Relaxed structures from a DFT study of Si substituting for Al at the Σ5 (210)[001] symmetric tilt grain boundary in L12 Al3Sc

They can include metastable forms and reference structures, such as a clean host or a free molecule. Learned potentials proposed many of the starting structures, and made any amorphous part.

A periodic cell (Al125Sc42Si), relaxed in r2SCAN with the first 24 atoms held:
168
Lattice="12.2598 0 0 0 9.1379 0 0 0 26.415" pbc="T T T"
Al 2.043 1.541 0.216
Al 6.13 1.541 0.216
Al 10.217 1.541 0.216
Sc 0 8.482 0.871
Sc 4.087 8.482 0.871
Sc 8.173 8.482 0.871
Al 2.043 4.019 1.262
Al 6.13 4.019 1.262
Al 10.217 4.019 1.262
Al 0 2.273 1.929
Al 4.087 2.273 1.929
Al 8.173 2.273 1.929
Al 0 6.841 24.487
Al 4.087 6.841 24.487
Al 8.173 6.841 24.487
Al 2.043 8.588 25.153
Al 6.13 8.588 25.153
Al 10.217 8.588 25.153
Sc 0 3.913 25.544
Sc 4.087 3.913 25.544
Sc 8.173 3.913 25.544
Al 2.043 6.11 26.199
Al 6.13 6.11 26.199
Al 10.217 6.11 26.199
Al 2.045 6.927 2.254
Al 6.132 6.925 2.256
Al 10.218 6.926 2.256
Al 2.044 0.467 2.862
Al 6.131 0.466 2.863
Al 10.216 0.466 2.864
Sc 0.001 5.029 2.975
Sc 4.087 5.029 2.975
Sc 8.174 5.027 2.978
Al 0 7.8 3.828
Al 4.087 7.8 3.827
Al 8.173 7.799 3.831
Al 2.042 3.206 3.887
Al 6.128 3.205 3.887
Al 10.216 3.205 3.887
Sc 0 1.394 4.748
Sc 4.085 1.395 4.748
Sc 8.172 1.393 4.749
Al 2.044 5.934 4.809
Al 6.13 5.93 4.815
Al 10.216 5.93 4.815
Al -0.001 4.117 5.715
Al 4.086 4.117 5.715
Al 8.172 4.117 5.713
Al 2.042 8.698 5.652
Al 6.128 8.696 5.651
Al 10.216 8.696 5.652
Al 2.043 2.296 6.611
Al 6.122 2.298 6.614
Al 10.224 2.298 6.614
Sc 4.088 6.864 6.599
Sc 8.173 6.864 6.607
Sc 12.258 6.864 6.599
Al 4.09 0.472 7.502
Al 8.174 0.47 7.507
Al 12.257 0.471 7.503
Al 2.044 5.051 7.543
Al 6.124 5.024 7.562
Al 10.222 5.024 7.563
Al 2.043 7.795 8.384
Al 6.129 7.792 8.399
Al 10.216 7.792 8.399
Sc 0.043 3.211 8.505
Sc 4.044 3.211 8.505
Sc 8.173 3.191 8.468
Al 2.044 1.349 9.32
Al 6.127 1.38 9.327
Al 10.222 1.38 9.327
Al -0.001 5.941 9.359
Al 4.086 5.942 9.358
Al 8.172 5.919 9.381
Sc -0.001 8.687 10.236
Sc 4.086 8.687 10.235
Sc 8.172 8.684 10.241
Al 6.127 4.109 10.346
Al 10.217 4.109 10.346
Si 2.042 4.184 10.307
Al 2.041 6.796 10.926
Al 6.122 6.781 10.956
Al 10.219 6.782 10.956
Al 0.004 2.292 11.289
Al 4.08 2.293 11.289
Al 8.171 2.303 11.284
Al 2.043 0.564 11.94
Al 6.127 0.569 11.944
Al 10.218 0.568 11.943
Sc 0.047 5.171 12.263
Sc 4.039 5.172 12.264
Sc 8.173 5.22 12.327
Al 2.04 3.022 12.991
Al 6.122 3.035 12.996
Al 10.216 3.035 12.996
Al 2.044 7.597 13.406
Al 6.131 7.616 13.42
Al 10.217 7.617 13.42
Sc 0.006 0.671 14.079
Sc 4.08 0.672 14.079
Sc 8.174 0.675 14.079
Al 6.114 5.144 14.448
Al 10.233 5.144 14.448
Al 2.043 5.126 14.451
Al 0.006 6.873 15.117
Al 4.079 6.873 15.117
Al 8.172 6.875 15.119
Al 2.044 2.219 15.463
Al 6.127 2.218 15.462
Al 10.221 2.218 15.462
Al 2.046 8.685 16.063
Al 6.131 8.686 16.063
Al 10.221 8.686 16.064
Sc 0.001 4.116 16.174
Sc 4.086 4.116 16.173
Sc 8.174 4.12 16.158
Al 0.002 1.349 17.035
Al 4.085 1.349 17.035
Al 8.174 1.352 17.032
Al 2.045 5.944 17.077
Al 6.131 5.944 17.076
Al 10.219 5.944 17.076
Sc 0.002 7.756 17.946
Sc 4.086 7.756 17.946
Sc 8.173 7.757 17.942
Al 2.044 3.217 18.015
Al 6.131 3.219 18.012
Al 10.215 3.219 18.012
Al 2.043 0.457 18.851
Al 6.13 0.458 18.85
Al 10.217 0.458 18.85
Al 4.087 5.03 18.907
Al 8.173 5.03 18.903
Al 12.258 5.03 18.908
Sc -0.001 2.289 19.808
Sc 4.087 2.289 19.808
Sc 8.173 2.289 19.808
Al 2.043 6.856 19.806
Al 6.131 6.856 19.804
Al 10.216 6.856 19.804
Al 0.001 8.683 20.703
Al 4.086 8.683 20.704
Al 8.174 8.683 20.703
Al 2.043 4.119 20.762
Al 6.13 4.12 20.761
Al 10.216 4.12 20.761
Al 2.043 1.36 21.6
Al 6.13 1.359 21.599
Al 10.216 1.359 21.599
Sc -0.001 5.957 21.666
Sc 4.087 5.956 21.666
Sc 8.172 5.957 21.666
Al 2.042 7.77 22.53
Al 6.128 7.769 22.53
Al 10.214 7.77 22.529
Al -0.001 3.226 22.585
Al 4.086 3.226 22.584
Al 8.173 3.226 22.584
Sc 0 0.457 23.437
Sc 4.087 0.456 23.438
Sc 8.173 0.456 23.437
Al 2.041 5.029 23.551
Al 6.127 5.029 23.551
Al 10.213 5.029 23.551
Al 2.042 2.355 24.16
Al 6.13 2.355 24.16
Al 10.216 2.355 24.16

A slab (Al125Sc42Si), relaxed in r2SCAN with the first 24 atoms held:
168
Lattice="12.2598 0 0 0 9.1379 0 0 0 38.92" pbc="T T F"
Al 0.001 6.84 17.536
Al 4.088 6.84 17.536
Al 8.174 6.84 17.536
Al 2.044 8.568 18.208
Al 6.131 8.568 18.208
Al 10.217 8.568 18.208
Sc 0.001 3.914 18.576
Sc 4.088 3.914 18.576
Sc 8.174 3.914 18.576
Al 2.044 6.105 19.265
Al 6.131 6.105 19.265
Al 10.217 6.105 19.265
Al 2.044 1.536 19.653
Al 6.131 1.536 19.653
Al 10.217 1.536 19.653
Sc 0.001 8.483 20.342
Sc 4.088 8.483 20.342
Sc 8.174 8.483 20.342
Al 2.044 3.999 20.71
Al 6.131 3.999 20.71
Al 10.217 3.999 20.71
Al 0.001 2.271 21.382
Al 4.088 2.271 21.382
Al 8.174 2.271 21.382
Al 2.038 7.721 6.492
Al 6.125 7.721 6.492
Al 10.211 7.721 6.492
Sc 4.083 0.465 7.272
Sc 8.169 0.465 7.272
Sc 12.256 0.465 7.272
Al 2.037 5.135 7.479
Al 6.124 5.135 7.479
Al 10.21 5.135 7.479
Al 4.082 6.812 8.112
Al 8.169 6.812 8.112
Al 12.256 6.812 8.112
Al 2.041 2.311 8.267
Al 6.128 2.311 8.267
Al 10.214 2.311 8.267
Al 2.04 8.659 9.119
Al 6.126 8.659 9.119
Al 10.213 8.659 9.119
Sc 4.083 4.131 9.239
Sc 8.169 4.131 9.239
Sc 12.256 4.131 9.239
Al 4.083 1.379 10.037
Al 8.17 1.379 10.037
Al 12.257 1.379 10.037
Al 2.039 5.967 10.127
Al 6.126 5.967 10.127
Al 10.213 5.967 10.127
Al 2.04 3.2 11.014
Al 6.127 3.2 11.014
Al 10.214 3.2 11.014
Sc 4.083 7.79 11.017
Sc 8.17 7.79 11.017
Sc 12.256 7.79 11.017
Al 2.041 0.478 11.906
Al 6.127 0.478 11.906
Al 10.214 0.478 11.906
Al 4.083 5.047 11.952
Al 8.17 5.047 11.952
Al 12.256 5.047 11.952
Sc 4.084 2.3 12.838
Sc 8.171 2.3 12.839
Sc 12.257 2.3 12.838
Al 2.041 6.867 12.859
Al 6.128 6.867 12.859
Al 10.214 6.867 12.859
Al 2.041 4.129 13.799
Al 6.128 4.129 13.799
Al 10.214 4.129 13.799
Al 4.084 8.696 13.765
Al 8.17 8.696 13.765
Al 12.257 8.696 13.765
Al 2.04 1.37 14.645
Al 6.127 1.37 14.645
Al 10.214 1.37 14.645
Sc 4.084 5.965 14.72
Sc 8.171 5.965 14.721
Sc 12.258 5.965 14.72
Al -0.001 3.233 15.618
Al 4.086 3.232 15.618
Al 8.172 3.232 15.619
Al 2.041 7.782 15.586
Al 6.127 7.781 15.586
Al 10.214 7.781 15.586
Sc 0 0.467 16.507
Sc 4.086 0.467 16.507
Sc 8.173 0.467 16.506
Al 2.042 5.038 16.596
Al 6.129 5.037 16.596
Al 10.216 5.037 16.596
Al 2.043 2.37 17.192
Al 6.13 2.37 17.192
Al 10.217 2.37 17.192
Al 2.044 6.94 21.726
Al 6.131 6.939 21.726
Al 10.216 6.94 21.726
Al 2.043 0.469 22.323
Al 6.13 0.468 22.322
Al 10.215 0.468 22.323
Sc -0.001 5.037 22.41
Sc 4.087 5.037 22.41
Sc 8.173 5.036 22.412
Al 2.041 3.214 23.33
Al 6.128 3.213 23.331
Al 10.213 3.213 23.332
Al -0.001 7.802 23.3
Al 4.086 7.802 23.3
Al 8.173 7.801 23.302
Sc 4.086 1.395 24.198
Sc 8.171 1.395 24.199
Sc 12.257 1.395 24.198
Al 2.04 5.941 24.271
Al 6.128 5.94 24.274
Al 10.214 5.94 24.274
Al 4.085 4.129 25.147
Al 12.256 4.129 25.147
Al 2.042 8.699 25.121
Al 6.13 8.697 25.123
Al 10.213 8.697 25.123
Al 8.171 4.127 25.153
Al 2.041 2.299 26.056
Al 6.132 2.296 26.058
Al 10.211 2.296 26.058
Sc -0.001 6.871 26.082
Sc 4.083 6.87 26.082
Sc 8.171 6.867 26.085
Al 4.087 0.479 26.968
Al 8.171 0.473 26.974
Al 12.254 0.479 26.968
Al 2.041 5.046 26.995
Al 6.129 5.049 27.013
Al 10.213 5.048 27.013
Sc 4.089 3.224 27.887
Sc 8.17 3.219 27.902
Sc 12.251 3.224 27.887
Al 2.04 7.768 27.916
Al 6.126 7.767 27.913
Al 10.214 7.767 27.913
Al 2.04 1.407 28.78
Al 6.127 1.392 28.791
Al 10.213 1.392 28.789
Al 0.002 5.947 28.884
Al 4.079 5.948 28.884
Al 8.17 5.947 28.885
Al 2.04 4.095 29.734
Sc 0.004 8.705 29.691
Sc 4.077 8.706 29.691
Sc 8.171 8.691 29.703
Al 6.12 4.091 29.8
Al 10.219 4.092 29.8
Al 2.041 6.881 30.681
Al 6.111 6.863 30.658
Al 10.23 6.861 30.658
Al -0.001 2.247 30.765
Al 4.077 2.248 30.765
Al 8.167 2.248 30.814
Al 2.038 0.618 31.43
Al 6.108 0.573 31.453
Al 10.229 0.573 31.452
Sc 8.167 5.045 31.642
Sc 0.053 4.991 31.651
Sc 4.022 4.99 31.652
Si 2.035 3.136 32.193
Al 6.129 3.16 32.423
Al 10.201 3.162 32.423

A slab (Al125Sc42Si), relaxed in r2SCAN with the first 24 atoms held:
168
Lattice="12.2598 0 0 0 9.1379 0 0 0 38.92" pbc="T T F"
Al 0.001 6.84 17.536
Al 4.088 6.84 17.536
Al 8.174 6.84 17.536
Al 2.044 8.568 18.208
Al 6.131 8.568 18.208
Al 10.217 8.568 18.208
Sc 0.001 3.914 18.576
Sc 4.088 3.914 18.576
Sc 8.174 3.914 18.576
Al 2.044 6.105 19.265
Al 6.131 6.105 19.265
Al 10.217 6.105 19.265
Al 2.044 1.536 19.653
Al 6.131 1.536 19.653
Al 10.217 1.536 19.653
Sc 0.001 8.483 20.342
Sc 4.088 8.483 20.342
Sc 8.174 8.483 20.342
Al 2.044 3.999 20.71
Al 6.131 3.999 20.71
Al 10.217 3.999 20.71
Al 0.001 2.271 21.382
Al 4.088 2.271 21.382
Al 8.174 2.271 21.382
Al 2.038 7.72 6.491
Al 6.125 7.72 6.491
Al 10.211 7.72 6.491
Sc 4.082 0.464 7.273
Sc 8.169 0.464 7.273
Sc 12.256 0.464 7.273
Al 2.037 5.133 7.479
Al 6.124 5.133 7.479
Al 10.21 5.133 7.479
Al 4.082 6.811 8.111
Al 8.169 6.811 8.111
Al 12.255 6.811 8.111
Al 2.041 2.31 8.267
Al 6.128 2.31 8.267
Al 10.214 2.31 8.267
Al 2.04 8.658 9.119
Al 6.126 8.658 9.119
Al 10.213 8.658 9.119
Sc 4.083 4.13 9.239
Sc 8.169 4.13 9.238
Sc 12.256 4.13 9.239
Al 4.083 1.379 10.037
Al 8.17 1.379 10.037
Al 12.257 1.379 10.037
Al 2.039 5.966 10.127
Al 6.126 5.966 10.127
Al 10.212 5.966 10.127
Al 2.04 3.199 11.014
Al 6.127 3.199 11.014
Al 10.213 3.199 11.014
Sc 4.083 7.789 11.018
Sc 8.17 7.789 11.018
Sc 12.256 7.789 11.018
Al 2.041 0.477 11.906
Al 6.127 0.477 11.906
Al 10.214 0.477 11.906
Al 4.083 5.046 11.952
Al 8.17 5.046 11.952
Al 12.256 5.046 11.952
Sc 4.084 2.299 12.838
Sc 8.171 2.3 12.838
Sc 12.257 2.299 12.838
Al 2.041 6.867 12.859
Al 6.128 6.866 12.859
Al 10.214 6.867 12.859
Al 2.041 4.129 13.799
Al 6.128 4.129 13.799
Al 10.214 4.129 13.799
Al 4.084 8.696 13.765
Al 8.17 8.696 13.765
Al 12.257 8.696 13.765
Al 2.04 1.37 14.645
Al 6.127 1.37 14.645
Al 10.213 1.37 14.645
Sc 4.084 5.965 14.721
Sc 8.171 5.965 14.72
Sc 12.258 5.965 14.721
Al -0.001 3.232 15.619
Al 4.086 3.232 15.619
Al 8.172 3.232 15.619
Al 2.041 7.781 15.586
Al 6.127 7.781 15.586
Al 10.214 7.781 15.586
Sc 0 0.467 16.507
Sc 4.086 0.467 16.507
Sc 8.173 0.467 16.506
Al 2.042 5.037 16.596
Al 6.129 5.037 16.596
Al 10.215 5.037 16.596
Al 2.043 2.37 17.192
Al 6.13 2.37 17.192
Al 10.217 2.37 17.192
Al 2.044 6.939 21.725
Al 6.131 6.94 21.726
Al 10.216 6.94 21.726
Al 2.043 0.469 22.321
Al 6.13 0.47 22.323
Al 10.215 0.47 22.322
Sc -0.001 5.037 22.41
Sc 4.088 5.037 22.41
Sc 8.173 5.037 22.413
Al 2.041 3.212 23.329
Al 6.129 3.213 23.332
Al 10.213 3.213 23.332
Al -0.001 7.803 23.297
Al 4.086 7.803 23.297
Al 8.173 7.803 23.301
Sc 4.086 1.396 24.198
Sc 8.171 1.396 24.204
Sc 12.256 1.396 24.198
Al 2.041 5.939 24.27
Al 6.129 5.941 24.273
Al 10.212 5.941 24.273
Al 4.087 4.128 25.145
Al 12.254 4.129 25.145
Al 2.041 8.7 25.117
Al 6.129 8.7 25.124
Al 10.213 8.7 25.124
Al 8.171 4.128 25.157
Al 2.041 2.292 26.055
Al 6.129 2.296 26.062
Al 10.213 2.296 26.062
Sc 4.085 6.873 26.076
Sc 8.17 6.872 26.083
Sc 12.256 6.873 26.076
Al 4.085 0.476 26.974
Al 8.17 0.478 26.976
Al 12.255 0.476 26.974
Al 2.041 5.042 26.99
Al 6.131 5.049 27.009
Al 10.211 5.049 27.009
Sc 4.087 3.224 27.881
Sc 8.17 3.22 27.911
Sc 12.253 3.224 27.882
Al 2.04 7.762 27.883
Al 6.123 7.78 27.911
Al 10.218 7.78 27.912
Al 2.04 1.399 28.788
Al 6.11 1.395 28.801
Al 10.228 1.395 28.801
Al 0 5.946 28.835
Al 4.08 5.945 28.835
Al 8.17 5.96 28.884
Al 2.04 4.079 29.744
Sc 0.044 8.666 29.71
Sc 4.035 8.665 29.71
Sc 8.169 8.716 29.698
Al 6.115 4.109 29.795
Al 10.224 4.109 29.795
Si 2.04 6.863 30.588
Al 6.124 6.891 30.649
Al 10.217 6.892 30.65
Al 0.001 2.272 30.778
Al 4.078 2.271 30.778
Al 8.169 2.26 30.842
Al 6.102 0.589 31.441
Al 10.235 0.588 31.441
Al 2.038 0.625 31.457
Sc 0.084 5.129 31.583
Sc 3.994 5.129 31.582
Sc 8.17 5.051 31.641
Al 2.038 3.188 32.407
Al 6.08 3.215 32.415
Al 10.254 3.213 32.416

A slab (Al125Sc42Si), relaxed in r2SCAN with the first 24 atoms held:
168
Lattice="12.2598 0 0 0 9.1379 0 0 0 38.92" pbc="T T F"
Al 0.001 6.84 17.536
Al 4.088 6.84 17.536
Al 8.174 6.84 17.536
Al 2.044 8.568 18.208
Al 6.131 8.568 18.208
Al 10.217 8.568 18.208
Sc 0.001 3.914 18.576
Sc 4.088 3.914 18.576
Sc 8.174 3.914 18.576
Al 2.044 6.105 19.265
Al 6.131 6.105 19.265
Al 10.217 6.105 19.265
Al 2.044 1.536 19.653
Al 6.131 1.536 19.653
Al 10.217 1.536 19.653
Sc 0.001 8.483 20.342
Sc 4.088 8.483 20.342
Sc 8.174 8.483 20.342
Al 2.044 3.999 20.71
Al 6.131 3.999 20.71
Al 10.217 3.999 20.71
Al 0.001 2.271 21.382
Al 4.088 2.271 21.382
Al 8.174 2.271 21.382
Al 2.039 7.723 6.491
Al 6.126 7.723 6.491
Al 10.212 7.723 6.491
Sc 4.084 0.467 7.272
Sc 8.171 0.467 7.272
Sc 12.257 0.467 7.272
Al 2.039 5.136 7.479
Al 6.125 5.136 7.479
Al 10.212 5.136 7.479
Al 4.084 6.814 8.111
Al 8.17 6.814 8.111
Al 12.257 6.814 8.111
Al 2.042 2.313 8.267
Al 6.129 2.313 8.267
Al 10.216 2.313 8.267
Al 2.041 8.661 9.119
Al 6.128 8.661 9.119
Al 10.214 8.661 9.119
Sc 4.084 4.133 9.238
Sc 8.171 4.133 9.238
Sc 12.257 4.133 9.238
Al 4.085 1.381 10.037
Al 8.171 1.382 10.037
Al 12.258 1.382 10.037
Al 2.041 5.969 10.127
Al 6.127 5.969 10.127
Al 10.214 5.969 10.127
Al 2.041 3.202 11.014
Al 6.128 3.202 11.014
Al 10.215 3.202 11.014
Sc 4.084 7.792 11.017
Sc 8.171 7.792 11.018
Sc 12.257 7.792 11.017
Al 2.042 0.479 11.906
Al 6.128 0.479 11.906
Al 10.215 0.479 11.906
Al 4.084 5.049 11.952
Al 8.171 5.049 11.952
Al 12.257 5.049 11.952
Sc 4.085 2.302 12.838
Sc 8.171 2.302 12.838
Sc 12.258 2.302 12.838
Al 2.042 6.869 12.859
Al 6.128 6.869 12.859
Al 10.215 6.869 12.859
Al 2.042 4.131 13.799
Al 6.129 4.131 13.799
Al 10.215 4.131 13.799
Al 4.084 8.698 13.765
Al 8.171 8.698 13.765
Al 12.258 8.697 13.765
Al 2.041 1.371 14.645
Al 6.128 1.371 14.645
Al 10.214 1.372 14.645
Sc 4.085 5.966 14.72
Sc 8.172 5.966 14.72
Sc 12.258 5.966 14.72
Al -0.001 3.233 15.619
Al 4.087 3.233 15.619
Al 8.173 3.233 15.618
Al 2.041 7.782 15.586
Al 6.128 7.782 15.586
Al 10.215 7.782 15.586
Sc 0 0.468 16.507
Sc 4.087 0.468 16.507
Sc 8.173 0.468 16.507
Al 2.043 5.038 16.596
Al 6.129 5.038 16.596
Al 10.216 5.038 16.596
Al 2.044 2.371 17.192
Al 6.131 2.371 17.192
Al 10.217 2.371 17.192
Al 2.044 6.942 21.725
Al 6.131 6.941 21.726
Al 10.216 6.941 21.726
Al 2.043 0.47 22.322
Al 6.13 0.47 22.323
Al 10.215 0.47 22.323
Sc -0.001 5.039 22.408
Sc 4.088 5.04 22.408
Sc 8.173 5.038 22.412
Al 2.041 3.214 23.329
Al 6.128 3.214 23.332
Al 10.214 3.215 23.332
Al -0.001 7.804 23.299
Al 4.087 7.804 23.298
Al 8.173 7.804 23.303
Sc 4.085 1.397 24.201
Sc 8.172 1.397 24.201
Sc 12.258 1.397 24.201
Al 2.041 5.94 24.271
Al 6.129 5.943 24.274
Al 10.213 5.943 24.274
Al 4.087 4.132 25.145
Al 12.255 4.132 25.145
Al 2.042 8.698 25.124
Al 6.128 8.699 25.123
Al 10.215 8.699 25.124
Al 8.171 4.131 25.155
Al 2.042 2.305 26.05
Al 6.129 2.298 26.059
Al 10.214 2.298 26.059
Sc 4.085 6.872 26.075
Sc 8.171 6.872 26.088
Sc 12.257 6.872 26.075
Al 0.002 0.476 26.979
Al 4.079 0.476 26.978
Al 8.171 0.478 26.971
Al 2.042 5.049 27.007
Al 6.129 5.052 27.011
Al 10.214 5.052 27.011
Sc 4.089 3.227 27.88
Sc 8.17 3.221 27.904
Sc 12.252 3.227 27.88
Al 2.041 7.758 27.909
Al 6.113 7.773 27.921
Al 10.228 7.772 27.921
Al 2.041 1.424 28.785
Al 6.114 1.392 28.796
Al 10.227 1.393 28.796
Al 0.001 5.949 28.879
Al 4.08 5.949 28.879
Al 8.171 5.949 28.887
Sc 0.044 8.704 29.725
Sc 4.037 8.705 29.723
Sc 8.171 8.698 29.678
Al 2.04 4.082 29.772
Al 6.122 4.097 29.79
Al 10.219 4.097 29.79
Al 2.042 6.825 30.674
Al 6.121 6.882 30.665
Al 10.22 6.881 30.664
Al 4.068 2.25 30.759
Al 8.169 2.233 30.811
Al 0.01 2.251 30.76
Si 2.039 0.681 31.319
Al 6.125 0.558 31.435
Al 10.211 0.559 31.436
Sc 0.01 5.015 31.641
Sc 4.069 5.014 31.64
Sc 8.169 5.023 31.642
Al 2.038 3.08 32.392
Al 6.106 3.136 32.422
Al 10.23 3.137 32.422
